Relaxed crystal structures

TcCCl7 (Amm2), relaxed in r2SCAN+rVV10:
{"group": "Amm2", "cell": {"a": 4.875, "b": 9.164, "c": 11.468}, "sites": [["Tc", "2a", 0, 0, 0], ["C", "2b", 0.5, 0, 0.4327], ["Cl", "2a", 0, 0, 0.7998], ["Cl", "2b", 0.5, 0, 0.5787], ["Cl", "2b", 0.5, 0, 0.9929], ["Cl", "4d", 0, 0.1849, 0.1291], ["Cl", "4e", 0.5, 0.1579, 0.3593]]}

TcCCl7 (P-1), relaxed in r2SCAN+rVV10:
{"group": "P-1", "cell": {"a": 9.328, "b": 7.85, "c": 5.97, "alpha": 97.52, "beta": 101.55, "gamma": 86.88}, "sites": [["Tc", "2i", 0.0809, 0.0858, 0.2907], ["C", "2i", 0.442, 0.5776, 0.9936], ["Cl", "2i", 0.8356, 0.0569, 0.0379], ["Cl", "2i", 0.9651, 0.1992, 0.6019], ["Cl", "2i", 0.0974, 0.3518, 0.1996], ["Cl", "2i", 0.692, 0.9239, 0.4959], ["Cl", "2i", 0.3959, 0.6351, 0.2673], ["Cl", "2i", 0.5181, 0.7555, 0.9082], ["Cl", "2i", 0.2834, 0.5149, 0.7868]]}

TcCCl7 (P-1), relaxed in r2SCAN+rVV10:
{"group": "P-1", "cell": {"a": 5.82, "b": 5.921, "c": 14.549, "alpha": 98.27, "beta": 94.47, "gamma": 60.56}, "sites": [["Tc", "2i", 0.8242, 0.3516, 0], ["C", "2i", 0.1626, 0.1216, 0.3565], ["Cl", "2i", 0.1639, 0.0309, 0.0905], ["Cl", "2i", 0.8413, 0.6941, 0.1003], ["Cl", "2i", 0.5012, 0.3745, 0.1004], ["Cl", "2i", 0.1639, 0.1636, 0.4786], ["Cl", "2i", 0.4504, 0.1061, 0.3155], ["Cl", "2i", 0.8781, 0.3894, 0.3148], ["Cl", "2i", 0.1577, 0.8264, 0.3149]]}

TcCCl7 (P-1), relaxed in r2SCAN+rVV10:
{"group": "P-1", "cell": {"a": 6.123, "b": 8.945, "c": 9.126, "alpha": 117.75, "beta": 75.8, "gamma": 104.26}, "sites": [["Tc", "2i", -0.0102, 0.8485, 0.0873], ["C", "2i", 0.5067, 0.4396, 0.5266], ["Cl", "2i", 0.2471, 0.0976, 0.0627], ["Cl", "2i", 0.2295, 0.824, 0.2245], ["Cl", "2i", 0.732, 0.6187, 0.0833], ["Cl", "2i", 0.8026, 1.0348, 0.3303], ["Cl", "2i", 0.1744, 0.6854, 0.8261], ["Cl", "2i", 0.7198, 0.4679, 0.6262], ["Cl", "2i", 0.3105, 0.2648, 0.4928]]}

TcCCl7 (C2/m), relaxed in r2SCAN+rVV10:
{"group": "C2/m", "cell": {"a": 5.985, "b": 24.235, "c": 6.175, "beta": 108.9}, "sites": [["Tc", "4g", 0, 0.2915, 0], ["C", "4i", 0.9601, 0, 0.8647], ["Cl", "8j", 0.2526, 0.284, 0.7716], ["Cl", "8j", 0.277, 0.146, 0.7562], ["Cl", "4i", 0.2125, 0, 0.7766], ["Cl", "8j", 0.7863, 0.0596, 0.7587]]}

TcCCl7 (P-1), relaxed in r2SCAN+rVV10:
{"group": "P-1", "cell": {"a": 9.102, "b": 8.33, "c": 5.964, "alpha": 108.99, "beta": 90.68, "gamma": 88.72}, "sites": [["Tc", "2i", 0.0805, 0.0858, 0.2902], ["C", "2i", 0.4433, 0.5776, 0.0364], ["Cl", "2i", 0.8335, 0.0553, 0.102], ["Cl", "2i", 0.9655, 0.1964, 0.667], ["Cl", "2i", 0.0961, 0.3479, 0.2643], ["Cl", "2i", 0.6923, 0.9177, 0.5616], ["Cl", "2i", 0.4032, 0.6318, 0.3414], ["Cl", "2i", 0.5213, 0.7528, 0.9767], ["Cl", "2i", 0.2798, 0.5201, 0.8664]]}

TcCCl7 (P-1), relaxed in r2SCAN+rVV10:
{"group": "P-1", "cell": {"a": 9.166, "b": 7.802, "c": 6.121, "alpha": 98.84, "beta": 101.63, "gamma": 83.81}, "sites": [["Tc", "2i", 0.0781, 0.0833, 0.2905], ["C", "2i", 0.483, 0.5233, 0.876], ["Cl", "2i", 0.8315, 0.0599, 0.035], ["Cl", "2i", 0.9618, 0.201, 0.6032], ["Cl", "2i", 0.0873, 0.3518, 0.2058], ["Cl", "2i", 0.6908, 0.9344, 0.5003], ["Cl", "2i", 0.5909, 0.3759, 0.7107], ["Cl", "2i", 0.5292, 0.7389, 0.8795], ["Cl", "2i", 0.2903, 0.5078, 0.7629]]}

TcCCl7 (P-1), relaxed in r2SCAN+rVV10:
{"group": "P-1", "cell": {"a": 10.578, "b": 7.131, "c": 5.956, "alpha": 72.69, "beta": 84.88, "gamma": 92.03}, "sites": [["Tc", "2i", 0.0819, 0.0853, 0.207], ["C", "2i", 0.461, 0.5957, 0.4685], ["Cl", "2i", 0.8668, 0.0942, 0.0644], ["Cl", "2i", -0.0009, 0.232, 0.4955], ["Cl", "2i", 0.1377, 0.3812, 0.9443], ["Cl", "2i", 0.7259, 0.9523, 0.6624], ["Cl", "2i", 0.4301, 0.6719, 0.7236], ["Cl", "2i", 0.5506, 0.7854, 0.2416], ["Cl", "2i", 0.3158, 0.5417, 0.3655]]}

TcCCl7 (P21/c), relaxed in r2SCAN+rVV10:
{"group": "P2_1/c", "cell": {"a": 5.984, "b": 11.817, "c": 12.466, "beta": 103.23}, "sites": [["Tc", "4e", 0.2904, 0.001, 0.083], ["C", "4e", -0.0033, 0.067, 0.5008], ["Cl", "4e", 0.0451, 0.111, 0.931], ["Cl", "4e", 0.6098, 0.1146, 0.0664], ["Cl", "4e", 0.2091, 0.1219, 0.2075], ["Cl", "4e", 0.5048, 0.1182, 0.7917], ["Cl", "4e", 0.2731, 0.1202, 0.5006], ["Cl", "4e", 0.9112, 0.1132, 0.6205], ["Cl", "4e", 0.7943, 0.1161, 0.3829]]}

TcCCl7 (P-1), relaxed in r2SCAN+rVV10:
{"group": "P-1", "cell": {"a": 6.002, "b": 6.267, "c": 48.408, "alpha": 90.53, "beta": 93.44, "gamma": 111.28}, "sites": [["Tc", "2i", 0.0298, 0.2643, 0.0516], ["Tc", "2i", 0.1404, 0.8197, 0.238], ["Tc", "2i", 0.3851, 0.1943, 0.8036], ["Tc", "2i", 0.445, 0.7236, 0.9068], ["C", "2i", 0.2938, 0.0383, 0.656], ["C", "2i", 0.381, 0.309, 0.6578], ["C", "2i", 0.3921, 0.5839, 0.5511], ["C", "2i", 0.4796, 0.8544, 0.5533], ["Cl", "2i", 0.0708, 0.4119, 0.7301], ["Cl", "2i", 0.1052, 0.9218, 0.6833], ["Cl", "2i", 0.1054, 0.9549, 0.7657], ["Cl", "2i", 0.1287, 0.3913, 0.654], ["Cl", "2i", 0.1292, 0.9367, 0.6239], ["Cl", "2i", 0.1428, 0.4229, 0.7994], ["Cl", "2i", 0.1622, 0.9662, 0.835], ["Cl", "2i", 0.185, 0.4632, 0.5765], ["Cl", "2i", 0.1864, 0.4772, 0.8754], ["Cl", "2i", 0.2068, 0.9541, 0.9106], ["Cl", "2i", 0.2083, 0.5052, 0.9446], ["Cl", "2i", 0.228, 0.9368, 0.5478], ["Cl", "2i", 0.229, 0.9822, 0.9797], ["Cl", "2i", 0.2497, 0.4866, 0.5179], ["Cl", "2i", 0.2528, 0.4935, 0.0203], ["Cl", "2i", 0.2727, 0.0364, 0.0555], ["Cl", "2i", 0.3121, 0.5042, 0.0894], ["Cl", "2i", 0.3132, 0.0247, 0.472], ["Cl", "2i", 0.3319, 0.047, 0.1244], ["Cl", "2i", 0.3562, 0.4984, 0.4434], ["Cl", "2i", 0.3555, 0.5578, 0.1652], ["Cl", "2i", 0.376, 0.0357, 0.1999], ["Cl", "2i", 0.3785, 0.0484, 0.4134], ["Cl", "2i", 0.3801, 0.5904, 0.2344], ["Cl", "2i", 0.3939, 0.075, 0.2689], ["Cl", "2i", 0.4242, 0.574, 0.3688], ["Cl", "2i", 0.4538, 0.0438, 0.3411], ["Cl", "2i", 0.4611, 0.5892, 0.3097]]}

TcCCl7 (P-1), relaxed in r2SCAN+rVV10:
{"group": "P-1", "cell": {"a": 9.157, "b": 7.869, "c": 6.015, "alpha": 96.69, "beta": 100.11, "gamma": 83.73}, "sites": [["Tc", "2i", 0.0787, 0.0838, 0.2845], ["C", "2i", 0.5305, 0.5765, 0.087], ["Cl", "2i", 0.8319, 0.061, 0.042], ["Cl", "2i", 0.9577, 0.1994, 0.5969], ["Cl", "2i", 0.0855, 0.3498, 0.1882], ["Cl", "2i", 0.6906, 0.9316, 0.5122], ["Cl", "2i", 0.4108, 0.6324, 0.2898], ["Cl", "2i", 0.5384, 0.7561, 0.9378], ["Cl", "2i", 0.712, 0.5108, 0.2253]]}

TcCCl7 (C2/m), relaxed in r2SCAN+rVV10:
{"group": "C2/m", "cell": {"a": 5.959, "b": 24.192, "c": 6.334, "beta": 111.31}, "sites": [["Tc", "4g", 0, 0.2915, 0], ["C", "4i", 0.4531, 0, 0.3661], ["Cl", "8j", 0.2399, 0.2841, 0.7716], ["Cl", "8j", 0.2555, 0.1463, 0.7644], ["Cl", "4i", 0.7023, 0, 0.2783], ["Cl", "8j", 0.2731, 0.0596, 0.2613]]}

TcCCl7 (Cc), relaxed in r2SCAN+rVV10:
{"group": "Cc", "cell": {"a": 6.717, "b": 44.773, "c": 5.761, "beta": 90.82}, "sites": [["Tc", "4a", 0, 0.1831, 0], ["Tc", "4a", 0.0307, 0.317, 0.4971], ["C", "4a", 0.1787, 0.056, 0.7543], ["C", "4a", 0.4151, 0.0563, 0.7599], ["Cl", "4a", 0.0062, 0.2239, 0.759], ["Cl", "4a", 0.0103, 0.1428, 0.2456], ["Cl", "4a", 0.0909, 0.057, 0.4635], ["Cl", "4a", 0.0886, 0.0876, 0.9051], ["Cl", "4a", 0.0924, 0.0232, 0.8916], ["Cl", "4a", 0.0203, 0.2763, 0.2556], ["Cl", "4a", 0.0231, 0.3582, 0.7318], ["Cl", "4a", 0.2616, 0.1613, 0.7725], ["Cl", "4a", 0.264, 0.3413, 0.2518], ["Cl", "4a", 0.2668, 0.2928, 0.7453], ["Cl", "4a", 0.2689, 0.2051, 0.2233], ["Cl", "4a", 0.5013, 0.089, 0.6193], ["Cl", "4a", 0.506, 0.0245, 0.6124], ["Cl", "4a", 0.5032, 0.056, 0.0503]]}
